Relaxed point defects in RbYSSe (R3m)

Each is one defect in a periodic cell, named by the atoms that it adds and removes. Nearby atoms may have rearranged, and its site needn't be the most stable one. Unless it was free, the lattice is the bulk crystal's, which may come from another functional.

S in place of one Rb atom (Rb11S13Se12Y12, charge +2, atomic moments summing to 0.7 μB), relaxed in r2SCAN:
48
Lattice="-8.2866 2.3921 -7.8053 -2.0716 -8.3724 -7.8053 -10.3582 1.1961 7.8053" pbc="T T T"
S -10.34 -5.97 -13.839
Y -10.362 -3.498 -11.461
S -10.365 -5.986 -10.213
S -6.215 -5.957 -10.179
S -12.457 -2.399 -10.182
S -8.267 -2.409 -10.18
Rb -16.667 -4.84 -7.87
Rb -10.347 -1.097 -7.893
Rb -12.434 -4.755 -7.79
Rb -8.284 -4.785 -7.814
Rb -14.481 -1.185 -7.777
Se -4.081 -7.241 -5.472
Se -18.726 -3.639 -5.478
Se -8.308 0.104 -5.48
Se -8.203 -7.163 -5.422
Se -14.578 -3.583 -5.411
Se -6.232 -3.597 -5.392
Se -10.301 -3.522 -5.422
Se -12.384 0.025 -5.389
Y -14.479 -5.996 -3.808
Y -10.409 -6.011 -3.829
Y -12.421 -2.42 -3.846
Y -4.121 -2.38 -3.834
Y -14.521 1.216 -3.846
Y -6.316 -5.921 -3.711
Y -8.284 -2.514 -3.708
Y -16.435 -2.313 -3.687
Y -6.134 1.147 -3.652
Y -10.456 1.143 -3.647
S -12.421 -4.774 -2.456
S -16.559 2.392 -2.455
S -14.455 -1.171 -2.355
S -10.341 -1.221 -2.368
S -6.235 -1.218 -2.377
S -2.083 -1.204 -2.445
S -12.444 2.417 -2.364
S -8.312 -4.801 -2.326
Rb -14.433 -3.64 -0.075
Rb -10.452 -3.644 -0.065
Rb -4.052 -0.043 -0.086
Rb -16.582 0.081 -0.076
Rb -12.45 -0.014 0.023
Rb -8.264 -0.02 0.014
Se -12.438 -2.457 2.413
Se -8.319 -2.463 2.394
Se -14.561 1.221 2.414
Se -10.359 1.194 2.361
Y -10.36 -1.173 3.997

S in place of one Rb atom (Rb11S13Se12Y12, charge -2, atomic moments summing to 0.7 μB), relaxed in r2SCAN:
48
Lattice="-8.2866 2.3921 -7.8053 -2.0716 -8.3724 -7.8053 -10.3582 1.1961 7.8053" pbc="T T T"
Y -10.359 -3.566 -11.533
S -10.372 -5.979 -10.066
S -6.211 -5.965 -10.099
S -12.464 -2.39 -10.107
S -8.293 -2.434 -10.088
Rb -4.058 -4.897 -7.756
Rb -8.297 -4.78 -7.788
Rb -14.512 -1.172 -7.763
Rb -6.296 -1.052 -7.786
Rb -10.239 -1.021 -7.803
Rb -16.748 -4.758 -7.743
Rb -12.454 -4.765 -7.75
Se -8.246 -7.164 -5.422
Se -14.548 -3.58 -5.372
Se -10.349 -3.566 -5.382
Se -6.286 -3.614 -5.398
Se -12.358 -0.024 -5.395
Se -4.123 -7.186 -5.282
Se -18.686 -3.602 -5.286
Se -8.286 0.002 -5.241
Y -10.347 -5.977 -3.753
Y -12.438 -2.407 -3.769
Y -4.227 -2.428 -3.828
Y -14.435 1.149 -3.841
Y -14.531 -5.983 -3.733
Y -6.216 -6.006 -3.746
Y -16.62 -2.382 -3.741
Y -8.307 -2.377 -3.728
Y -10.34 1.196 -3.719
Y -6.236 1.198 -3.72
S -16.215 2.442 -2.452
S -12.43 -4.732 -2.405
S -2.432 -1.156 -2.431
S -8.287 -4.776 -2.309
S -14.492 -1.209 -2.335
S -10.393 -1.222 -2.277
S -6.254 -1.204 -2.292
S -12.41 2.381 -2.3
S -18.577 2.52 -1.086
Rb -10.461 -3.73 0.064
Rb -12.464 -0.007 0.061
Rb -8.316 -0.031 0.07
Rb -3.998 0.024 0.053
Se -14.555 1.224 2.421
Se -12.408 -2.371 2.51
Se -8.34 -2.383 2.498
Se -10.37 1.188 2.502
Y -10.368 -1.049 4.371

S in place of one Y atom (Rb12S13Se12Y11, charge +1), loosely relaxed in r2SCAN:
48
Lattice="-8.2866 2.3921 -7.8053 -2.0716 -8.3724 -7.8053 -10.3582 1.1961 7.8053" pbc="T T T"
Y -10.364 -3.595 -11.621
S -10.367 -5.989 -10.184
S -6.266 -5.973 -10.137
S -12.371 -2.36 -10.144
S -8.301 -2.444 -10.138
Rb -16.626 -4.751 -7.859
Rb -12.473 -4.77 -7.873
Rb -8.263 -4.773 -7.855
Rb -14.471 -1.18 -7.765
Rb -10.354 -1.195 -7.807
Rb -4.166 -4.759 -7.741
Rb -6.203 -1.229 -7.741
Se -4.217 -7.164 -5.372
Se -18.66 -3.599 -5.391
Se -14.494 -3.597 -5.381
Se -8.314 -0.071 -5.371
Se -12.467 -0.025 -5.353
Se -6.212 -3.59 -5.346
Se -8.543 -7.019 -5.245
Se -10.348 -3.894 -5.245
S -10.34 -5.976 -4.242
Y -16.599 -2.411 -3.8
Y -4.081 -2.358 -3.8
Y -10.39 1.178 -3.798
Y -6.221 1.19 -3.816
Y -14.522 -5.891 -3.659
Y -6.179 -5.892 -3.656
Y -12.519 -2.433 -3.662
Y -8.19 -2.41 -3.657
Y -14.576 1.136 -3.662
S -10.368 -1.217 -2.369
S -12.451 2.391 -2.366
S -12.568 -4.709 -2.276
S -8.153 -4.711 -2.295
S -14.541 -1.22 -2.308
S -6.155 -1.165 -2.339
S -2.043 -1.182 -2.341
S -16.574 2.235 -2.281
Rb -10.354 -3.655 -0.054
Rb -8.292 -0.05 -0.068
Rb -12.393 -7.157 -0.034
Rb -12.404 0.013 -0.023
Rb -4.136 -0.001 -0.003
Se -8.288 -2.386 2.427
Se -12.357 -2.335 2.421
Se -14.412 1.227 2.421
Se -10.082 1.354 2.564
Y -10.291 -1.261 4.145

S in place of one Y atom (Rb12S13Se12Y11, charge -1), relaxed in r2SCAN:
48
Lattice="-8.2866 2.3921 -7.8053 -2.0716 -8.3724 -7.8053 -10.3582 1.1961 7.8053" pbc="T T T"
Y -10.36 -3.6 -11.579
S -10.361 -5.986 -10.137
S -6.265 -5.973 -10.136
S -12.355 -2.37 -10.105
S -8.305 -2.444 -10.133
Rb -16.63 -4.755 -7.86
Rb -12.418 -4.808 -7.772
Rb -8.297 -4.793 -7.804
Rb -10.329 -1.145 -7.79
Rb -4.23 -4.761 -7.719
Rb -6.236 -1.284 -7.718
Rb -14.404 -1.142 -7.716
Se -8.194 -7.157 -5.374
Se -18.651 -3.594 -5.376
Se -14.505 -3.592 -5.37
Se -10.294 -3.523 -5.369
Se -4.18 -7.17 -5.333
Se -6.214 -3.59 -5.293
Se -12.442 -0.01 -5.296
Se -8.298 -0.038 -5.332
S -10.316 -5.961 -5.242
Y -16.595 -2.405 -3.773
Y -4.1 -2.366 -3.758
Y -6.223 1.196 -3.775
Y -14.476 -5.928 -3.69
Y -12.483 -2.457 -3.658
Y -14.584 1.18 -3.662
Y -10.372 1.187 -3.747
Y -6.207 -5.911 -3.615
Y -8.219 -2.423 -3.615
S -14.539 -1.218 -2.323
S -10.366 -1.194 -2.302
S -2.059 -1.194 -2.309
S -6.158 -1.143 -2.298
S -12.432 2.379 -2.3
S -12.649 -4.672 -2.218
S -8.056 -4.653 -2.186
S -16.581 2.146 -2.217
Rb -10.362 -3.655 -0.055
Rb -12.367 -7.142 -0.049
Rb -12.5 -0.045 -0.003
Rb -8.297 0.017 0.036
Rb -4.078 -0.007 0.012
Se -8.288 -2.398 2.431
Se -10.494 1.115 2.406
Se -12.407 -2.396 2.454
Se -14.49 1.217 2.451
Y -10.294 -1.207 4.116

S in place of one Y atom (Rb12S13Se12Y11, charge -3), loosely relaxed in r2SCAN:
48
Lattice="-8.2866 2.3921 -7.8053 -2.0716 -8.3724 -7.8053 -10.3582 1.1961 7.8053" pbc="T T T"
Y -10.329 -3.543 -11.571
S -6.221 -5.95 -10.154
S -8.269 -2.39 -10.154
S -10.321 -5.952 -10.124
S -12.359 -2.37 -10.128
Rb -16.575 -4.746 -7.858
Rb -12.353 -4.738 -7.76
Rb -10.287 -1.104 -7.792
Rb -8.315 -4.795 -7.709
Rb -4.31 -4.727 -7.706
Rb -6.253 -1.361 -7.709
Rb -14.358 -1.113 -7.742
Se -8.151 -7.216 -5.405
Se -18.624 -3.571 -5.388
Se -14.477 -3.594 -5.409
Se -10.315 -3.415 -5.416
Se -4.087 -7.159 -5.341
Se -6.214 -3.585 -5.298
Se -12.375 0.028 -5.32
Se -8.247 0.05 -5.349
S -11.788 -6.631 -4.16
Y -14.342 -5.948 -3.763
Y -12.372 -2.455 -3.758
Y -16.573 -2.373 -3.788
Y -4.109 -2.377 -3.766
Y -10.325 1.215 -3.758
Y -6.181 1.208 -3.767
Y -14.516 1.271 -3.764
Y -6.294 -5.975 -3.721
Y -8.319 -2.451 -3.723
S -14.539 -1.222 -2.445
S -10.333 -1.151 -2.29
S -2.066 -1.185 -2.342
S -6.15 -1.143 -2.332
S -12.377 2.394 -2.289
S -8.037 -4.631 -2.183
S -12.685 -4.497 -2.065
S -16.453 2.021 -2.09
Rb -12.717 -0.154 -0.196
Rb -12.313 -7.103 -0.099
Rb -10.328 -3.587 -0.037
Rb -8.164 0.019 0.005
Rb -4.035 0.025 0.025
Se -10.765 0.868 1.907
Se -12.425 -2.401 2.445
Se -8.273 -2.353 2.403
Se -14.514 1.217 2.443
Y -10.229 -1.006 4.059

S in place of one Y atom (Rb12S13Se12Y11, charge -5), relaxed in r2SCAN:
48
Lattice="-8.2866 2.3921 -7.8053 -2.0716 -8.3724 -7.8053 -10.3582 1.1961 7.8053" pbc="T T T"
Y -10.302 -3.524 -11.584
S -10.303 -5.952 -10.159
S -6.22 -5.943 -10.167
S -8.254 -2.434 -10.16
S -12.356 -2.393 -10.135
Rb -16.519 -4.793 -7.856
Rb -12.357 -4.774 -7.771
Rb -14.336 -1.102 -7.754
Rb -10.254 -1.129 -7.829
Rb -8.336 -4.819 -7.736
Rb -4.408 -4.709 -7.668
Rb -6.278 -1.466 -7.67
Se -8.13 -7.207 -5.43
Se -4.07 -7.149 -5.366
Se -18.615 -3.574 -5.426
Se -14.45 -3.582 -5.444
Se -10.303 -3.44 -5.433
Se -8.221 0.045 -5.368
Se -12.319 0.064 -5.39
Se -6.244 -3.607 -5.262
Y -14.051 -5.991 -3.792
Y -16.56 -2.387 -3.821
Y -12.386 -2.41 -3.792
Y -4.083 -2.363 -3.772
Y -14.496 1.239 -3.79
Y -10.298 1.225 -3.783
Y -6.129 1.206 -3.78
Y -6.287 -5.996 -3.718
Y -8.335 -2.45 -3.718
S -11.689 -6.744 -3.173
S -14.547 -1.223 -2.569
S -2.137 -1.234 -2.315
S -10.313 -1.117 -2.331
S -6.174 -1.138 -2.332
S -12.336 2.385 -2.333
S -8.016 -4.631 -2.172
S -12.767 -4.175 -1.977
S -16.223 1.794 -1.981
Rb -12.824 -0.241 -0.212
Rb -12.278 -7.09 -0.141
Rb -10.331 -3.545 -0.05
Rb -8.242 0.058 0.036
Rb -4.036 0.054 -0.022
Se -10.794 0.948 1.785
Se -12.434 -2.404 2.444
Se -8.256 -2.353 2.362
Se -14.514 1.188 2.443
Y -10.144 -0.793 4.009

S in place of one Y atom (Rb12S13Se12Y11, charge -2, atomic moments summing to 0.7 μB), loosely relaxed in r2SCAN:
48
Lattice="-8.2866 2.3921 -7.8053 -2.0716 -8.3724 -7.8053 -10.3582 1.1961 7.8053" pbc="T T T"
Y -10.352 -3.591 -11.562
S -10.345 -5.976 -10.128
S -6.275 -5.946 -10.101
S -8.293 -2.451 -10.102
S -12.35 -2.366 -10.112
Rb -16.618 -4.745 -7.865
Rb -10.32 -1.092 -7.771
Rb -12.367 -4.783 -7.718
Rb -8.388 -4.831 -7.666
Rb -4.229 -4.747 -7.723
Rb -6.231 -1.289 -7.716
Rb -14.375 -1.128 -7.718
Se -8.052 -7.254 -5.392
Se -18.626 -3.575 -5.361
Se -14.513 -3.594 -5.367
Se -10.321 -3.333 -5.392
Se -4.121 -7.157 -5.331
S -10.649 -6.38 -5.296
Se -6.195 -3.58 -5.304
Se -12.424 0.025 -5.293
Se -8.262 0.036 -5.335
Y -16.57 -2.385 -3.757
Y -6.212 1.201 -3.761
Y -6.245 -5.937 -3.655
Y -12.401 -2.445 -3.729
Y -8.293 -2.438 -3.694
Y -4.108 -2.367 -3.746
Y -14.539 1.233 -3.702
Y -10.358 1.207 -3.742
Y -14.505 -5.89 -3.647
S -14.529 -1.211 -2.353
S -10.352 -1.163 -2.276
S -2.049 -1.18 -2.309
S -6.153 -1.143 -2.32
S -12.399 2.394 -2.264
S -12.655 -4.662 -2.216
S -8.038 -4.63 -2.177
S -16.585 2.132 -2.207
Rb -10.354 -3.642 -0.061
Rb -12.562 -0.079 -0.071
Rb -12.342 -7.12 -0.048
Rb -8.247 -0.027 0.012
Rb -4.04 -0.013 0.02
Se -10.648 1.041 2.347
Se -8.296 -2.386 2.442
Se -12.404 -2.391 2.459
Se -14.475 1.223 2.454
Y -10.293 -1.237 4.151

S in place of one Y atom (Rb12S13Se12Y11, charge -4, atomic moments summing to 0.7 μB), relaxed in r2SCAN:
48
Lattice="-8.2866 2.3921 -7.8053 -2.0716 -8.3724 -7.8053 -10.3582 1.1961 7.8053" pbc="T T T"
Y -10.311 -3.54 -11.576
S -6.214 -5.95 -10.161
S -8.258 -2.411 -10.159
S -10.306 -5.954 -10.137
S -12.348 -2.379 -10.127
Rb -16.526 -4.779 -7.843
Rb -12.351 -4.754 -7.762
Rb -10.261 -1.115 -7.8
Rb -8.321 -4.807 -7.717
Rb -4.361 -4.711 -7.678
Rb -6.256 -1.426 -7.678
Rb -14.344 -1.108 -7.745
Se -8.123 -7.215 -5.411
Se -4.064 -7.155 -5.363
Se -18.615 -3.574 -5.41
Se -14.46 -3.583 -5.421
Se -10.307 -3.43 -5.412
Se -8.227 0.054 -5.363
Se -6.22 -3.595 -5.27
Se -12.351 0.043 -5.342
Y -14.176 -5.974 -3.789
Y -16.564 -2.388 -3.798
Y -12.378 -2.437 -3.768
Y -4.093 -2.365 -3.752
Y -10.304 1.225 -3.773
Y -6.147 1.208 -3.771
Y -14.513 1.258 -3.768
S -11.647 -6.723 -3.69
Y -6.28 -5.986 -3.714
Y -8.321 -2.449 -3.714
S -14.542 -1.223 -2.496
S -2.082 -1.205 -2.323
S -10.323 -1.134 -2.311
S -6.161 -1.135 -2.32
S -12.356 2.386 -2.311
S -8.026 -4.636 -2.172
S -12.744 -4.347 -2.01
S -16.35 1.898 -2.01
Rb -12.235 -7.067 -0.228
Rb -12.771 -0.202 -0.195
Rb -10.329 -3.554 -0.037
Rb -8.219 0.049 0.043
Rb -4.023 0.041 0.005
Se -10.789 0.944 1.862
Se -8.259 -2.362 2.383
Se -12.419 -2.394 2.459
Se -14.496 1.203 2.457
Y -10.187 -0.918 4.016

Se in place of one Rb atom (Rb11S12Se13Y12, charge +1), relaxed in r2SCAN:
48
Lattice="-8.2866 2.3921 -7.8053 -2.0716 -8.3724 -7.8053 -10.3582 1.1961 7.8053" pbc="T T T"
Se -12.289 -4.976 -13.243
Y -10.348 -3.527 -11.466
S -10.362 -5.99 -10.161
S -6.287 -5.944 -10.244
S -12.432 -2.422 -10.164
S -8.268 -2.404 -10.171
Rb -16.627 -4.868 -7.867
Rb -12.445 -4.78 -7.8
Rb -8.288 -4.775 -7.816
Rb -14.485 -1.224 -7.777
Rb -10.273 -1.071 -7.797
Rb -6.302 -1.064 -7.798
Se -2.073 -7.428 -6.834
Se -8.212 -7.156 -5.421
Se -18.781 -3.78 -5.443
Se -14.585 -3.592 -5.397
Se -10.362 -3.599 -5.41
Se -6.207 -3.614 -5.395
Se -12.403 -0.02 -5.377
Se -8.29 -0.061 -5.295
Y -14.517 -6.002 -3.791
Y -10.405 -6.006 -3.801
Y -12.432 -2.447 -3.818
Y -8.301 -2.447 -3.785
Y -4.115 -2.408 -3.799
Y -14.485 1.23 -3.831
Y -6.316 -5.894 -3.722
Y -16.457 -2.29 -3.702
Y -10.336 1.02 -3.686
Y -6.248 1.022 -3.689
S -12.449 -4.802 -2.417
S -2.079 -1.202 -2.404
S -16.545 2.387 -2.426
S -12.365 2.424 -2.438
S -8.304 -4.819 -2.332
S -10.375 -1.291 -2.308
S -6.209 -1.291 -2.31
S -14.481 -1.167 -2.342
Rb -4.064 -0.031 -0.067
Rb -14.488 -3.609 -0.044
Rb -10.392 -3.641 -0.019
Rb -12.448 -0.012 0.019
Rb -8.271 -0.024 0.027
Se -12.42 -2.455 2.439
Se -8.292 -2.424 2.411
Se -14.536 1.171 2.428
Se -10.373 1.187 2.388
Y -10.353 -1.161 4.026

Se in place of one Rb atom (Rb11S12Se13Y12, charge +3), loosely relaxed in r2SCAN:
48
Lattice="-8.2866 2.3921 -7.8053 -2.0716 -8.3724 -7.8053 -10.3582 1.1961 7.8053" pbc="T T T"
Se -10.369 -5.98 -14.35
Y -10.36 -3.459 -11.426
S -10.366 -5.983 -10.27
S -6.227 -5.929 -10.188
S -12.479 -2.423 -10.188
S -8.246 -2.43 -10.185
Rb -10.37 -1.151 -7.89
Rb -16.615 -4.859 -7.845
Rb -12.422 -4.768 -7.778
Rb -8.301 -4.795 -7.813
Rb -14.477 -1.183 -7.756
Se -3.956 -7.293 -5.555
Se -18.867 -3.714 -5.551
Se -8.293 0.23 -5.559
Se -8.207 -7.146 -5.401
Se -14.572 -3.578 -5.39
Se -6.25 -3.611 -5.376
Se -10.292 -3.54 -5.399
Se -12.369 0.034 -5.379
Y -14.474 -5.996 -3.78
Y -10.437 -6.031 -3.795
Y -12.403 -2.429 -3.837
Y -4.126 -2.384 -3.82
Y -14.52 1.237 -3.837
Y -6.371 -5.907 -3.668
Y -8.299 -2.568 -3.669
Y -16.366 -2.273 -3.654
Y -10.471 1.13 -3.613
Y -6.107 1.131 -3.623
S -12.423 -4.776 -2.406
S -10.319 -1.219 -2.376
S -6.265 -1.223 -2.386
S -2.09 -1.207 -2.401
S -16.563 2.389 -2.404
S -12.429 2.434 -2.373
S -8.337 -4.814 -2.283
S -14.408 -1.143 -2.341
Rb -14.459 -3.588 -0.069
Rb -16.55 0.035 -0.067
Rb -4.111 -0.036 -0.086
Rb -10.443 -3.585 -0.04
Rb -12.427 -0.002 0.044
Rb -8.266 -0.003 0.026
Se -8.311 -2.459 2.414
Se -12.44 -2.449 2.433
Se -14.555 1.214 2.434
Se -10.365 1.189 2.387
Y -10.357 -1.168 4.026

Se in place of one Rb atom (Rb11S12Se13Y12, charge -1), relaxed in r2SCAN:
48
Lattice="-8.2866 2.3921 -7.8053 -2.0716 -8.3724 -7.8053 -10.3582 1.1961 7.8053" pbc="T T T"
Y -10.357 -3.589 -11.543
S -10.34 -5.97 -10.077
S -6.187 -5.978 -10.123
S -12.441 -2.366 -10.121
S -8.259 -2.364 -10.132
Rb -4.013 -5.017 -7.791
Rb -16.731 -4.788 -7.772
Rb -12.437 -4.766 -7.774
Rb -8.253 -4.758 -7.797
Rb -14.487 -1.208 -7.783
Rb -10.322 -1.154 -7.762
Rb -6.333 -0.977 -7.784
Se -8.263 -7.157 -5.379
Se -14.515 -3.593 -5.378
Se -10.33 -3.562 -5.395
Se -6.228 -3.597 -5.394
Se -12.402 0.021 -5.371
Se -4.13 -7.176 -5.264
Se -18.658 -3.595 -5.297
Se -8.278 0.009 -5.261
Y -10.334 -5.961 -3.776
Y -12.421 -2.355 -3.786
Y -4.24 -2.444 -3.825
Y -14.467 1.188 -3.775
Y -6.209 -6.005 -3.743
Y -14.442 -5.926 -3.712
Y -16.568 -2.4 -3.746
Y -8.309 -2.377 -3.745
Y -10.337 1.208 -3.735
Y -6.215 1.196 -3.741
S -12.356 -4.685 -2.45
S -2.063 -1.236 -2.503
S -16.482 2.397 -2.448
S -8.274 -4.778 -2.318
S -14.5 -1.195 -2.321
S -10.366 -1.2 -2.295
S -6.204 -1.225 -2.317
S -12.439 2.389 -2.292
Se -1.085 -0.488 -0.624
Rb -10.436 -3.719 0.03
Rb -12.465 -0.018 0.044
Rb -8.279 -0.013 0.028
Rb -4.188 0.018 0.054
Se -8.267 -2.422 2.404
Se -10.339 1.209 2.435
Se -12.424 -2.38 2.471
Se -14.483 1.202 2.479
Y -10.254 -1.202 4.026

Se in place of one Rb atom (Rb11S12Se13Y12, charge -3), relaxed in r2SCAN:
48
Lattice="-8.2866 2.3921 -7.8053 -2.0716 -8.3724 -7.8053 -10.3582 1.1961 7.8053" pbc="T T T"
Se -12.449 -4.787 -12.987
Y -10.374 -3.618 -11.519
S -6.231 -5.977 -10.072
S -12.452 -2.406 -10.096
S -8.256 -2.402 -10.118
S -10.36 -6.005 -10.042
Se -2.924 -7.855 -8.42
Rb -4.081 -4.887 -7.795
Rb -16.802 -4.812 -7.755
Rb -8.276 -4.79 -7.819
Rb -14.487 -1.241 -7.778
Rb -6.305 -1.023 -7.779
Rb -10.177 -0.861 -7.779
Rb -12.475 -4.779 -7.74
Se -10.286 -3.502 -5.514
Se -8.245 -7.188 -5.421
Se -6.292 -3.649 -5.423
Se -12.406 0.097 -5.419
Se -14.532 -3.654 -5.331
Se -18.66 -3.647 -5.236
Se -8.264 0.025 -5.236
Y -4.218 -2.459 -3.887
Y -12.44 -2.308 -3.912
Y -10.335 -5.956 -3.838
Y -16.558 -2.461 -3.755
Y -8.318 -2.386 -3.756
Y -14.527 1.184 -3.803
Y -6.214 -6.002 -3.726
Y -10.349 1.213 -3.707
Y -6.168 1.16 -3.712
Y -14.27 -6.114 -3.193
S -12.151 -4.49 -2.619
S -2.196 -1.577 -2.587
S -16.526 2.367 -2.477
S -14.501 -1.173 -2.353
S -8.291 -4.793 -2.324
S -6.221 -1.262 -2.311
S -10.378 -1.196 -2.308
S -12.495 2.364 -2.274
Rb -10.562 -3.96 0.023
Rb -8.3 -0.068 0.04
Rb -3.992 -0.013 -0.009
Rb -12.455 -0.04 0.058
Se -12.425 -2.509 2.367
Se -8.303 -2.479 2.378
Se -14.485 1.199 2.497
Se -10.381 1.19 2.485
Y -10.374 -1.253 3.996

Se in place of one Rb atom (Rb11S12Se13Y12, charge +2, atomic moments summing to 0.7 μB), loosely relaxed in r2SCAN:
48
Lattice="-8.2866 2.3921 -7.8053 -2.0716 -8.3724 -7.8053 -10.3582 1.1961 7.8053" pbc="T T T"
Se -10.339 -5.969 -13.961
Y -10.358 -3.495 -11.465
S -10.363 -5.984 -10.223
S -6.217 -5.961 -10.175
S -12.455 -2.398 -10.181
S -8.27 -2.405 -10.174
Rb -16.647 -4.845 -7.87
Rb -10.36 -1.115 -7.894
Rb -12.429 -4.762 -7.793
Rb -8.288 -4.787 -7.816
Rb -14.487 -1.189 -7.775
Se -4.143 -7.205 -5.475
Se -18.653 -3.594 -5.474
Se -8.311 0.016 -5.476
Se -8.215 -7.155 -5.419
Se -14.568 -3.58 -5.404
Se -6.235 -3.601 -5.386
Se -10.303 -3.539 -5.42
Se -12.389 0.023 -5.388
Y -14.48 -5.995 -3.8
Y -10.411 -6.012 -3.816
Y -12.412 -2.425 -3.84
Y -4.119 -2.38 -3.83
Y -14.521 1.226 -3.84
Y -6.318 -5.926 -3.704
Y -8.291 -2.509 -3.705
Y -16.442 -2.317 -3.687
Y -10.453 1.141 -3.655
Y -6.133 1.148 -3.66
S -12.425 -4.777 -2.439
S -14.452 -1.169 -2.362
S -10.345 -1.213 -2.361
S -6.232 -1.217 -2.376
S -2.082 -1.203 -2.435
S -16.564 2.391 -2.438
S -12.437 2.41 -2.361
S -8.315 -4.801 -2.318
Rb -14.44 -3.624 -0.076
Rb -10.448 -3.623 -0.065
Rb -4.073 -0.044 -0.088
Rb -16.573 0.069 -0.076
Rb -12.443 -0.009 0.024
Rb -8.266 -0.012 0.013
Se -12.436 -2.453 2.414
Se -8.312 -2.455 2.401
Se -14.557 1.219 2.413
Se -10.36 1.194 2.372
Y -10.359 -1.171 4.005

Se in place of one Rb atom (Rb11S12Se13Y12, charge -2, atomic moments summing to 0.7 μB), relaxed in r2SCAN:
48
Lattice="-8.2866 2.3921 -7.8053 -2.0716 -8.3724 -7.8053 -10.3582 1.1961 7.8053" pbc="T T T"
Y -10.369 -3.613 -11.534
S -10.363 -5.999 -10.073
S -6.238 -5.98 -10.089
S -12.46 -2.431 -10.108
S -8.269 -2.406 -10.104
Rb -4.074 -4.9 -7.787
Rb -16.763 -4.812 -7.753
Rb -8.29 -4.804 -7.8
Rb -14.491 -1.232 -7.776
Rb -10.258 -1.083 -7.766
Rb -6.274 -1.062 -7.767
Rb -12.473 -4.801 -7.745
Se -8.267 -7.185 -5.399
Se -10.327 -3.568 -5.436
Se -6.283 -3.644 -5.409
Se -12.406 0.07 -5.419
Se -14.526 -3.654 -5.32
Se -18.672 -3.627 -5.281
Se -8.282 0.014 -5.287
Se -4.149 -7.177 -5.243
Y -12.441 -2.307 -3.867
Y -10.351 -5.987 -3.758
Y -4.226 -2.459 -3.843
Y -8.318 -2.388 -3.754
Y -14.51 1.183 -3.795
Y -6.22 -6.013 -3.735
Y -16.584 -2.445 -3.749
Y -10.345 1.208 -3.73
Y -6.196 1.173 -3.733
Y -14.371 -6.073 -3.434
S -12.214 -4.489 -2.482
S -2.232 -1.536 -2.451
S -14.503 -1.187 -2.351
S -16.5 2.338 -2.433
S -8.288 -4.797 -2.316
S -10.366 -1.181 -2.313
S -6.233 -1.238 -2.311
S -12.469 2.364 -2.291
Se -13.155 -6.647 -0.977
Rb -8.289 -0.044 0.044
Rb -3.947 0.007 -0.004
Rb -10.441 -3.78 0.054
Rb -12.452 -0.031 0.05
Se -12.43 -2.459 2.412
Se -8.307 -2.451 2.418
Se -14.468 1.2 2.504
Se -10.375 1.18 2.498
Y -10.374 -1.23 4.069

Se in place of one Y atom (Rb12S12Se13Y11, charge +1), relaxed in r2SCAN:
48
Lattice="-8.2866 2.3921 -7.8053 -2.0716 -8.3724 -7.8053 -10.3582 1.1961 7.8053" pbc="T T T"
Y -10.36 -3.593 -11.597
S -10.362 -5.987 -10.171
S -6.228 -5.98 -10.134
S -12.411 -2.379 -10.142
S -8.29 -2.407 -10.135
Rb -16.603 -4.762 -7.821
Rb -12.452 -4.782 -7.837
Rb -8.264 -4.773 -7.835
Rb -4.125 -4.776 -7.771
Rb -14.517 -1.208 -7.784
Rb -10.367 -1.223 -7.791
Rb -6.198 -1.189 -7.77
Se -4.19 -7.17 -5.377
Se -18.653 -3.596 -5.373
Se -14.495 -3.595 -5.367
Se -6.208 -3.588 -5.372
Se -12.458 -0.019 -5.37
Se -8.304 -0.047 -5.374
Se -8.469 -7.063 -5.271
Se -10.349 -3.807 -5.269
Se -10.346 -5.976 -3.971
Y -16.584 -2.401 -3.782
Y -4.119 -2.378 -3.783
Y -10.38 1.182 -3.787
Y -6.216 1.191 -3.791
Y -14.513 -5.938 -3.705
Y -6.19 -5.93 -3.717
Y -12.474 -2.412 -3.711
Y -8.226 -2.4 -3.718
Y -14.539 1.165 -3.711
S -12.433 -4.782 -2.35
S -8.286 -4.786 -2.371
S -10.357 -1.213 -2.361
S -12.442 2.398 -2.358
S -14.51 -1.203 -2.318
S -6.193 -1.19 -2.335
S -2.065 -1.196 -2.332
S -16.57 2.383 -2.349
Rb -12.413 -7.17 -0.008
Rb -10.352 -3.628 -0.016
Rb -12.382 0.025 0.001
Rb -8.292 -0.025 -0.032
Rb -4.169 0.002 0.014
Se -8.287 -2.387 2.44
Se -12.385 -2.349 2.434
Se -14.439 1.211 2.431
Se -10.169 1.304 2.543
Y -10.325 -1.228 4.101

Se in place of one Y atom (Rb12S12Se13Y11, charge -1), loosely relaxed in r2SCAN:
48
Lattice="-8.2866 2.3921 -7.8053 -2.0716 -8.3724 -7.8053 -10.3582 1.1961 7.8053" pbc="T T T"
Y -10.345 -3.595 -11.59
S -12.38 -2.382 -10.168
S -10.36 -5.986 -10.136
S -6.33 -5.959 -10.114
S -8.284 -2.407 -10.12
Rb -16.603 -4.766 -7.882
Rb -12.477 -4.739 -7.844
Rb -14.459 -1.174 -7.783
Rb -10.329 -1.243 -7.802
Rb -6.21 -1.168 -7.782
Rb -8.333 -4.846 -7.71
Rb -4.358 -4.696 -7.653
Se -7.86 -7.384 -5.587
Se -4.035 -7.199 -5.369
Se -18.628 -3.604 -5.379
Se -14.527 -3.577 -5.35
Se -8.299 -0.064 -5.36
Se -10.469 -3.701 -5.255
Se -6.254 -3.538 -5.325
Se -12.371 -0.135 -5.336
Se -10.57 -5.91 -4.229
Y -6.233 -6.019 -3.813
Y -16.599 -2.377 -3.763
Y -4.111 -2.385 -3.781
Y -10.354 1.165 -3.774
Y -6.232 1.191 -3.78
Y -14.488 1.255 -3.845
Y -14.555 -5.871 -3.623
Y -12.544 -2.415 -3.596
Y -8.254 -2.446 -3.642
S -2.015 -1.223 -2.372
S -16.55 2.29 -2.382
S -8.145 -4.758 -2.325
S -10.345 -1.196 -2.28
S -6.173 -1.177 -2.324
S -14.568 -1.124 -2.329
S -12.4 2.367 -2.331
S -12.867 -4.562 -2.057
Rb -12.337 -7.134 -0.082
Rb -10.383 -3.687 -0.075
Rb -3.905 -0.122 -0.049
Rb -12.427 0.001 -0.004
Rb -8.212 0.051 0.073
Se -12.386 -2.36 2.421
Se -8.301 -2.408 2.383
Se -14.461 1.223 2.447
Se -10.354 1.339 2.498
Y -10.274 -1.219 4.08
